Relaxed crystal structures

CuAuSeO4 (Imma), relaxed in r2SCAN+rVV10:
{"group": "Imma", "cell": {"a": 5.527, "b": 5.588, "c": 10.993}, "sites": [["Cu", "4a", 0, 0, 0], ["Au", "4e", 0, 0.25, 0.6235], ["Se", "4c", 0.25, 0.25, 0.25], ["O", "16j", 0.2445, 0.0038, 0.1232]]}

CuAuSeO4 (P-1), relaxed in r2SCAN+rVV10:
{"group": "P-1", "cell": {"a": 6.082, "b": 5.924, "c": 6.762, "alpha": 60.35, "beta": 113.04, "gamma": 115.83}, "sites": [["Cu", "1d", 0.5, 0, 0], ["Cu", "1c", 0, 0.5, 0], ["Au", "1e", 0.5, 0.5, 0], ["Au", "1h", 0.5, 0.5, 0.5], ["Se", "2i", 0.1374, 0.9082, 0.3481], ["O", "2i", 0.3621, 0.6115, 0.1515], ["O", "2i", 0.3973, 1.0966, 0.1881], ["O", "2i", -0.0421, 0.1221, 0.2181], ["O", "2i", 0.9755, 0.6686, 0.2453]]}

CuAuSeO4 (P-1), relaxed in r2SCAN+rVV10:
{"group": "P-1", "cell": {"a": 5.887, "b": 5.997, "c": 6.96, "alpha": 60.32, "beta": 114.14, "gamma": 117.55}, "sites": [["Cu", "1d", 0.5, 0, 0], ["Cu", "1e", 0.5, 0.5, 0], ["Au", "1c", 0, 0.5, 0], ["Au", "1h", 0.5, 0.5, 0.5], ["Se", "2i", 0.1504, 0.9168, 0.3452], ["O", "2i", 0.3852, 0.6108, 0.157], ["O", "2i", 0.3802, 0.1074, 0.1698], ["O", "2i", 0.9406, 0.1164, 0.2257], ["O", "2i", 0.9473, 0.6663, 0.2602]]}

CuAuSeO4 (P-1), relaxed in r2SCAN+rVV10:
{"group": "P-1", "cell": {"a": 3.752, "b": 8.985, "c": 7.828, "alpha": 50.94, "beta": 79.8, "gamma": 89.71}, "sites": [["Cu", "2i", 0.7845, 0.1558, 0.9134], ["Au", "2i", 0.0955, 0.0486, 0.3048], ["Se", "2i", 0.9134, 0.4036, 0.2927], ["O", "2i", 0.2553, 0.1059, 0.9898], ["O", "2i", 0.1826, 0.3291, 0.1579], ["O", "2i", 0.9955, 0.2264, 0.5655], ["O", "2i", 0.2155, 0.5794, 0.2204]]}

CuSeO4 (Pnma), relaxed in r2SCAN+rVV10:
{"group": "Pnma", "cell": {"a": 8.807, "b": 6.681, "c": 4.94}, "sites": [["Cu", "4a", 0, 0, 0], ["Se", "4c", 0.1847, 0.25, 0.4523], ["O", "4c", 0.1297, 0.25, 0.7664], ["O", "4c", 0.3767, 0.25, 0.4175], ["O", "8d", 0.1302, 0.0416, 0.3031]]}

CuAuSeO4 (P1), relaxed in r2SCAN+rVV10:
{"group": "P1", "cell": {"a": 4.893, "b": 4.891, "c": 46.255, "alpha": 96.08, "beta": 95.07, "gamma": 112.24}, "sites": [["Cu", "1a", 0.013, 0.013, 0.0852], ["Cu", "1a", 0.0528, 0.0578, 0.1564], ["Cu", "1a", 0.0805, 0.0946, 0.2284], ["Cu", "1a", 0.1088, 0.1316, 0.3004], ["Cu", "1a", 0.1369, 0.1686, 0.3724], ["Cu", "1a", 0.165, 0.2055, 0.4443], ["Cu", "1a", 0.1932, 0.2426, 0.5163], ["Cu", "1a", 0.2214, 0.2795, 0.5882], ["Cu", "1a", 0.2498, 0.3167, 0.6602], ["Cu", "1a", 0.2839, 0.3637, 0.7319], ["Cu", "1a", 0.1361, -0.0863, 0.8351], ["Au", "1a", 0.824, 0.2603, 0.8313], ["Au", "1a", 0.5047, 0.6305, 0.8316], ["Au", "1a", 0.2138, 0.6579, 0.8815], ["Au", "1a", 0.8853, -0.0054, 0.882], ["Au", "1a", 0.5355, 0.3123, 0.8793], ["Au", "1a", 0.6059, 0.0525, 0.9325], ["Au", "1a", 0.2724, 0.3828, 0.9319], ["Au", "1a", 0.934, 0.7142, 0.9326], ["Au", "1a", 1.0034, 0.4718, 0.9831], ["Au", "1a", 0.642, 0.7699, 0.9835], ["Au", "1a", 0.3246, 0.1205, 0.9827], ["Se", "1a", 0.7367, 0.3649, 0.0484], ["Se", "1a", 0.3833, 0.6947, 0.12], ["Se", "1a", 0.7215, 0.4209, 0.1925], ["Se", "1a", 0.4396, 0.7679, 0.2645], ["Se", "1a", 0.7776, 0.4949, 0.3364], ["Se", "1a", 0.4958, 0.8418, 0.4084], ["Se", "1a", 0.8338, 0.5688, 0.4803], ["Se", "1a", 0.5521, 0.9158, 0.5523], ["Se", "1a", 0.8902, 0.6428, 0.6243], ["Se", "1a", 0.6084, 0.9906, 0.6964], ["Se", "1a", 0.9131, 0.5887, 0.7705], ["O", "1a", 0.7893, 0.2564, 0.0802], ["O", "1a", 1.0029, 0.363, 0.0288], ["O", "1a", 0.7362, 0.7057, 0.0541], ["O", "1a", 0.4081, 0.1258, 0.0314], ["O", "1a", 0.2805, 0.8111, 0.1502], ["O", "1a", 0.2674, 0.7939, 0.09], ["O", "1a", 0.7539, 0.8201, 0.123], ["O", "1a", 0.2733, 0.3256, 0.1174], ["O", "1a", 0.8372, 0.325, 0.2227], ["O", "1a", 0.8222, 0.3021, 0.1624], ["O", "1a", 0.8399, 0.7911, 0.1951], ["O", "1a", 0.3516, 0.2996, 0.1899], ["O", "1a", 0.3395, 0.8872, 0.2946], ["O", "1a", 0.3244, 0.8646, 0.2343], ["O", "1a", 0.8094, 0.8874, 0.2671], ["O", "1a", 0.3201, 0.3976, 0.2619], ["O", "1a", 0.8932, 0.3986, 0.3666], ["O", "1a", 0.878, 0.3761, 0.3063], ["O", "1a", 0.8968, 0.8652, 0.339], ["O", "1a", 0.4078, 0.375, 0.3339], ["O", "1a", 0.3958, 0.9612, 0.4385], ["O", "1a", 0.3806, 0.9385, 0.3783], ["O", "1a", 0.8656, 0.9613, 0.411], ["O", "1a", 0.3761, 0.4716, 0.4059], ["O", "1a", 0.9495, 0.4726, 0.5105], ["O", "1a", 0.9342, 0.45, 0.4502], ["O", "1a", 0.953, 0.9392, 0.4829], ["O", "1a", 0.464, 0.4489, 0.4778], ["O", "1a", 0.4521, 1.0351, 0.5825], ["O", "1a", 0.4369, 1.0125, 0.5222], ["O", "1a", 0.9219, 1.0352, 0.5549], ["O", "1a", 0.4324, 0.5455, 0.5498], ["O", "1a", 1.0059, 0.5465, 0.6544], ["O", "1a", -0.0095, 0.5239, 0.5941], ["O", "1a", 0.0095, 1.0131, 0.6269], ["O", "1a", 0.5204, 0.523, 0.6217], ["O", "1a", 0.5037, 1.1094, 0.7263], ["O", "1a", 0.4939, 0.087, 0.6662], ["O", "1a", 0.9777, 0.109, 0.6992], ["O", "1a", 0.4867, 0.62, 0.6938], ["O", "1a", 0.8982, 0.2854, 0.784], ["O", "1a", 0.0506, 0.5985, 0.7392], ["O", "1a", 0.1422, 0.8898, 0.7933], ["O", "1a", 0.5789, 0.6053, 0.7654]]}

CuAuSeO4 (P21/c), relaxed in r2SCAN+rVV10:
{"group": "P2_1/n", "cell": {"a": 3.823, "b": 13.409, "c": 7.642, "beta": 88.04}, "sites": [["Cu", "4e", 0.7481, 0.0765, 0.043], ["Au", "4e", 0.1202, 0.0154, 0.3449], ["Se", "4e", 0.9701, 0.2124, 0.5643], ["O", "4e", 0.2508, 0.0496, 0.0763], ["O", "4e", 0.26, 0.1511, 0.4192], ["O", "4e", 0.9713, 0.1251, 0.736], ["O", "4e", 0.2592, 0.2936, 0.6436]]}

AuO (C2/m), no spin, relaxed in r2SCAN+rVV10:
{"group": "C2/m", "cell": {"a": 6.32, "b": 3.06, "c": 6.227, "beta": 98.06}, "sites": [["Au", "2a", 0, 0, 0], ["Au", "2d", 0, 0.5, 0.5], ["O", "4i", 0.0925, 0.5, 0.2029]]}

CuAuSeO4 (P-1), relaxed in r2SCAN+rVV10:
{"group": "P-1", "cell": {"a": 6.166, "b": 6.111, "c": 10.648, "alpha": 93.59, "beta": 101.23, "gamma": 84.08}, "sites": [["Au", "1a", 0, 0, 0], ["Au", "1d", 0.5, 0, 0], ["Au", "2i", 0.2494, 0.5041, -0.0065], ["Cu", "2i", 0.1202, 0.9241, 0.3526], ["Cu", "2i", 0.7399, 0.2898, 0.3193], ["Se", "2i", 0.2109, 0.4432, 0.2964], ["Se", "2i", 0.6321, 0.7725, 0.3722], ["O", "2i", 0.0552, 0.2359, 0.3264], ["O", "2i", 0.8041, -0.0201, 0.3617], ["O", "2i", 0.4601, 0.3274, 0.3674], ["O", "2i", 0.1549, 0.6335, 0.4138], ["O", "2i", 0.3885, 0.8796, 0.2838], ["O", "2i", 0.7184, 0.5856, 0.2627], ["O", "2i", 0.2517, 0.1967, 0.0563], ["O", "2i", 0.755, 0.1874, 0.0683]]}

CuAuSeO4 (P-1), relaxed in r2SCAN+rVV10:
{"group": "P-1", "cell": {"a": 3.812, "b": 5.648, "c": 9.859, "alpha": 92.59, "beta": 93.88, "gamma": 67.95}, "sites": [["Cu", "2i", 0.7215, 0.0775, 0.105], ["Au", "1c", 0, 0.5, 0], ["Au", "1f", 0.5, 0, 0.5], ["Se", "2i", 0.7861, 0.5046, 0.3205], ["O", "2i", 0.1748, 0.1362, 0.0605], ["O", "2i", 0.5949, 0.2923, 0.2599], ["O", "2i", 0.759, 0.674, 0.1698], ["O", "2i", 0.3894, 0.7263, 0.3865]]}

CuAuSeO4 (P-1), relaxed in r2SCAN+rVV10:
{"group": "P-1", "cell": {"a": 6.626, "b": 6.393, "c": 6.746, "alpha": 61.44, "beta": 118.63, "gamma": 122.64}, "sites": [["Cu", "1d", 0.5, 0, 0], ["Cu", "1c", 0, 0.5, 0], ["Au", "1e", 0.5, 0.5, 0], ["Au", "1h", 0.5, 0.5, 0.5], ["Se", "2i", 0.8275, 0.1929, 0.4271], ["O", "2i", 0.3723, 0.6103, 0.1375], ["O", "2i", 0.524, 0.194, 0.2869], ["O", "2i", 0.9935, 0.5028, 0.2835], ["O", "2i", 0.8045, 0.0396, 0.261]]}

CuAuSeO4 (P1), relaxed in r2SCAN+rVV10:
{"group": "P1", "cell": {"a": 4.831, "b": 4.835, "c": 46.851, "alpha": 98.32, "beta": 96.03, "gamma": 109.19}, "sites": [["Cu", "1a", 0.999, 0.037, 0.0852], ["Cu", "1a", 0.0497, 0.1012, 0.1567], ["Cu", "1a", 0.0913, 0.1633, 0.228], ["Cu", "1a", 0.1323, 0.2247, 0.2995], ["Cu", "1a", 0.1734, 0.2862, 0.3709], ["Cu", "1a", 0.2145, 0.3477, 0.4423], ["Cu", "1a", 0.2556, 0.4091, 0.5137], ["Cu", "1a", 0.2967, 0.4705, 0.5852], ["Cu", "1a", 0.3386, 0.5323, 0.6565], ["Cu", "1a", 0.3827, 0.6044, 0.7279], ["Cu", "1a", 0.4029, 0.0341, 0.8289], ["Au", "1a", 0.8843, 0.5133, 0.823], ["Au", "1a", 0.4447, 0.5847, 0.854], ["Au", "1a", 0.9391, 0.0796, 0.8541], ["Au", "1a", 0.4975, 0.1498, 0.8882], ["Au", "1a", 0.9985, 0.6433, 0.8876], ["Au", "1a", 0.5539, 0.7183, 0.9224], ["Au", "1a", 1.0587, 0.2123, 0.9231], ["Au", "1a", 0.6139, 0.285, 0.9561], ["Au", "1a", 1.1101, 0.7767, 0.9561], ["Au", "1a", 0.671, 0.8363, 0.9887], ["Au", "1a", 1.1679, 0.3438, 0.9889], ["Se", "1a", 0.7979, 0.396, 0.0463], ["Se", "1a", 0.3802, 0.7194, 0.1211], ["Se", "1a", 0.7187, 0.4845, 0.1923], ["Se", "1a", 0.4636, 0.842, 0.2638], ["Se", "1a", 0.8009, 0.6074, 0.3352], ["Se", "1a", 0.5458, 0.9649, 0.4066], ["Se", "1a", 0.8831, 0.7303, 0.478], ["Se", "1a", 0.628, 0.0878, 0.5495], ["Se", "1a", 0.9654, 0.8533, 0.6209], ["Se", "1a", 0.7098, 0.2118, 0.6923], ["Se", "1a", 1.0083, 0.8256, 0.767], ["O", "1a", 0.7544, 0.2689, 0.0771], ["O", "1a", 1.118, 0.3963, 0.0373], ["O", "1a", 0.7729, 0.7342, 0.0504], ["O", "1a", 0.5292, 0.1716, 0.0196], ["O", "1a", 0.2891, 0.8537, 0.1515], ["O", "1a", 0.2552, 0.8114, 0.0912], ["O", "1a", 0.7485, 0.8363, 0.1235], ["O", "1a", 0.2588, 0.3508, 0.118], ["O", "1a", 0.8442, 0.3995, 0.2226], ["O", "1a", 0.8118, 0.3502, 0.162], ["O", "1a", 0.8359, 0.8532, 0.195], ["O", "1a", 0.3505, 0.3674, 0.1897], ["O", "1a", 0.3703, 0.9762, 0.294], ["O", "1a", 0.3382, 0.9269, 0.2335], ["O", "1a", 0.8319, 0.9596, 0.2664], ["O", "1a", 0.3467, 0.4733, 0.2611], ["O", "1a", 0.9264, 0.5226, 0.3654], ["O", "1a", 0.8943, 0.4733, 0.3049], ["O", "1a", 0.9177, 0.9761, 0.3379], ["O", "1a", 0.4327, 0.4897, 0.3325], ["O", "1a", 0.4525, 0.0991, 0.4369], ["O", "1a", 0.4204, 0.0498, 0.3764], ["O", "1a", 0.9141, 0.0826, 0.4093], ["O", "1a", 0.4289, 0.5962, 0.4039], ["O", "1a", 1.0086, 0.6455, 0.5083], ["O", "1a", 0.9765, 0.5962, 0.4478], ["O", "1a", 0.9999, 0.099, 0.4807], ["O", "1a", 0.5149, 0.6126, 0.4754], ["O", "1a", 0.5347, 0.222, 0.5797], ["O", "1a", 0.5026, 0.1727, 0.5192], ["O", "1a", 0.9963, 0.2055, 0.5521], ["O", "1a", 0.5112, 0.7191, 0.5468], ["O", "1a", 1.091, 0.7685, 0.6512], ["O", "1a", 1.0588, 0.7191, 0.5906], ["O", "1a", 1.0817, 0.2219, 0.6236], ["O", "1a", 0.5971, 0.7352, 0.6182], ["O", "1a", 0.6095, 0.3453, 0.7222], ["O", "1a", 0.5847, 0.2948, 0.6619], ["O", "1a", 1.0778, 0.3332, 0.6953], ["O", "1a", 0.5933, 0.843, 0.6897], ["O", "1a", 0.9958, 0.5119, 0.7779], ["O", "1a", 1.1463, 0.847, 0.7363], ["O", "1a", 0.2263, 0.1069, 0.7931], ["O", "1a", 0.6749, 0.8539, 0.7617]]}

CuAuSeO4 (P21/c), relaxed in r2SCAN+rVV10:
{"group": "P2_1/c", "cell": {"a": 17.212, "b": 6.961, "c": 6.388, "beta": 96.47}, "sites": [["Cu", "4e", 0.0057, 0.2069, 0.2798], ["Cu", "4e", 0.3515, 0.2169, 0.8335], ["Au", "4e", 0.3566, 0.7132, 0.7849], ["Au", "4e", 0.4894, 0.6397, 0.2377], ["Se", "4e", 0.1222, 0.5292, 0.5103], ["Se", "4e", 0.223, 0.025, 0.5423], ["O", "4e", 0.046, 0.0343, 0.8134], ["O", "4e", 0.0839, 0.744, 0.5727], ["O", "4e", 0.1049, 0.1291, 0.2007], ["O", "4e", 0.238, 0.6324, 0.852], ["O", "4e", 0.2586, 0.2367, 0.4669], ["O", "4e", 0.3056, 0.5256, 0.2364], ["O", "4e", 0.4036, 0.0422, 0.3412], ["O", "4e", 0.4545, 0.118, 0.8243]]}
